Relaxed surfaces of Ni3Sb5 (Cmc21)

Miller indices refer to the conventional cell with roughly a = 3.9 Å, b = 32.0 Å, c = 5.2 Å. A slab's termination, or an adsorbate's site, needn't be the most stable one. Unless it was free, the lattice is the bulk crystal's, which may come from another functional.

A (131) slab with CO added as an adsorbate (CNi18OSb30), relaxed in r2SCAN with the first 26 atoms held:
50
Lattice="6.4296 0 0 -2.9069 16.8914 0 0 0 23.7622" pbc="T T F"
Sb -0.132 10.839 6.44
Sb 3.041 9.591 6.801
Sb 1.275 14.336 6.765
Ni 2.04 11.909 6.955
Sb -2.112 12.925 7.128
Ni 3.359 15.769 7.371
Sb 5.033 1.032 7.455
Sb 2.023 0.307 7.684
Ni -1.177 8.997 7.798
Ni -0.92 14.764 8.149
Sb -0.22 4.844 8.182
Sb 1.171 8.261 8.485
Sb 2.944 3.586 8.65
Ni 2.001 5.882 8.692
Ni 1.233 15.829 8.867
Sb 4.334 6.904 8.972
Ni 5.24 2.84 9.419
Sb 2.054 11.775 9.378
Sb -1.164 10.428 9.765
Ni -2.056 12.781 9.796
Sb 3.516 15.168 9.791
Sb 0.205 13.953 10.214
Ni -0.808 16.653 10.241
Sb 1.072 2.066 10.393
Sb 4.382 0.811 10.676
Ni 1.155 9.764 10.662
Sb 2.041 5.55 11.17
Sb 5.257 4.27 11.55
Ni 4.306 6.671 11.545
Sb 3.422 9.035 11.526
Sb 0.195 7.725 11.837
Ni 3.532 16.679 11.81
Sb 4.149 12.745 12.426
Ni 1.123 3.622 12.61
Ni 0.08 13.673 12.645
Sb 0.832 11.287 12.793
Sb -0.639 16.071 12.784
Ni 4.412 0.481 13.127
Sb 3.495 2.752 13.303
Sb 2.244 14.864 13.318
Ni 3.159 10.568 13.415
Sb 0.184 1.507 13.749
Sb 3.951 6.529 14.11
Ni -0.132 7.594 14.258
Sb -1.089 9.916 14.395
Sb 0.73 5.307 14.528
Sb 2.098 8.665 14.733
Ni 2.914 4.421 14.959
C 3.225 3.65 16.496
O 3.438 3.181 17.518
